Relaxed crystal structures

LiTa3H8 (Pm-3m), relaxed in r2SCAN:
{"group": "Pm-3m", "cell": {"a": 4.468}, "sites": [["Li", "1a", 0, 0, 0], ["Ta", "3c", 0, 0.5, 0.5], ["H", "8g", 0.2466, 0.2466, 0.2466]]}

LiAl (Fd-3m), relaxed in r2SCAN:
{"group": "Fd-3m", "origin": 1, "cell": {"a": 6.343}, "sites": [["Al", "8a", 0, 0, 0], ["Li", "8b", 0.5, 0.5, 0.5]]}

LiLaMg2 (Fm-3m), relaxed in r2SCAN:
{"group": "Fm-3m", "cell": {"a": 7.528}, "sites": [["La", "4a", 0, 0, 0], ["Li", "4b", 0.5, 0.5, 0.5], ["Mg", "8c", 0.25, 0.25, 0.25]]}

LiCaAl (Imma), relaxed in r2SCAN:
{"group": "Imma", "cell": {"a": 5.695, "b": 5.902, "c": 8.211}, "sites": [["Ca", "4e", 0, 0.25, 0.1311], ["Al", "4b", 0, 0, 0.5], ["Li", "4d", 0.25, 0.25, 0.75]]}

LiCa2Al (Fm-3m), relaxed in r2SCAN:
{"group": "Fm-3m", "cell": {"a": 7.618}, "sites": [["Al", "4a", 0, 0, 0], ["Li", "4b", 0.5, 0.5, 0.5], ["Ca", "8c", 0.25, 0.25, 0.25]]}

LiCa6Al (I4/mmm), relaxed in r2SCAN:
{"group": "I4/mmm", "cell": {"a": 5.441, "c": 19.104}, "sites": [["Al", "2a", 0, 0, 0], ["Li", "2b", 0, 0, 0.5], ["Ca", "8g", 0, 0.5, 0.0979], ["Ca", "4e", 0, 0, 0.2497]]}

LiCa10Al (I4/mmm), relaxed in r2SCAN:
{"group": "I4/mmm", "cell": {"a": 5.506, "c": 30.014}, "sites": [["Al", "2a", 0, 0, 0], ["Li", "2b", 0, 0, 0.5], ["Ca", "8g", 0, 0.5, 0.0616], ["Ca", "4e", 0, 0, 0.1562], ["Ca", "4e", 0, 0, 0.3436], ["Ca", "4d", 0, 0.5, 0.25]]}

LiCa10La (P4/mmm), relaxed in r2SCAN:
{"group": "P4/mmm", "cell": {"a": 3.971, "c": 31.214}, "sites": [["Li", "1a", 0, 0, 0], ["La", "1b", 0, 0, 0.5], ["Ca", "2h", 0.5, 0.5, 0.0643], ["Ca", "2g", 0, 0, 0.1527], ["Ca", "2h", 0.5, 0.5, 0.2408], ["Ca", "2g", 0, 0, 0.3285], ["Ca", "2h", 0.5, 0.5, 0.4158]]}

LiCa6Al (Amm2), relaxed in r2SCAN:
{"group": "Amm2", "cell": {"a": 10.523, "b": 4.032, "c": 13.778}, "sites": [["Al", "2a", 0, 0, 0.744], ["Li", "2b", 0.5, 0, 0.2333], ["Ca", "2a", 0, 0, 0.4229], ["Ca", "2b", 0.5, 0, 0.5379], ["Ca", "4c", 0.1846, 0, 0.1245], ["Ca", "4c", 0.2926, 0, 0.8463]]}

LiBaCa9Al (I-4m2), relaxed in r2SCAN:
{"group": "I-4m2", "cell": {"a": 5.554, "c": 30.803}, "sites": [["Al", "2a", 0, 0, 0], ["Li", "2b", 0, 0, 0.5], ["Ca", "4f", 0, 0.5, 0.0601], ["Ca", "4f", 0, 0.5, 0.9408], ["Ca", "4e", 0, 0, 0.1508], ["Ca", "4e", 0, 0, 0.3486], ["Ba", "2c", 0, 0.5, 0.25], ["Ca", "2d", 0, 0.5, 0.75]]}

LiCa10In (I4/mmm), relaxed in r2SCAN:
{"group": "I4/mmm", "cell": {"a": 5.544, "c": 29.995}, "sites": [["In", "2a", 0, 0, 0], ["Li", "2b", 0, 0, 0.5], ["Ca", "8g", 0, 0.5, 0.0629], ["Ca", "4e", 0, 0, 0.1572], ["Ca", "4e", 0, 0, 0.343], ["Ca", "4d", 0, 0.5, 0.25]]}
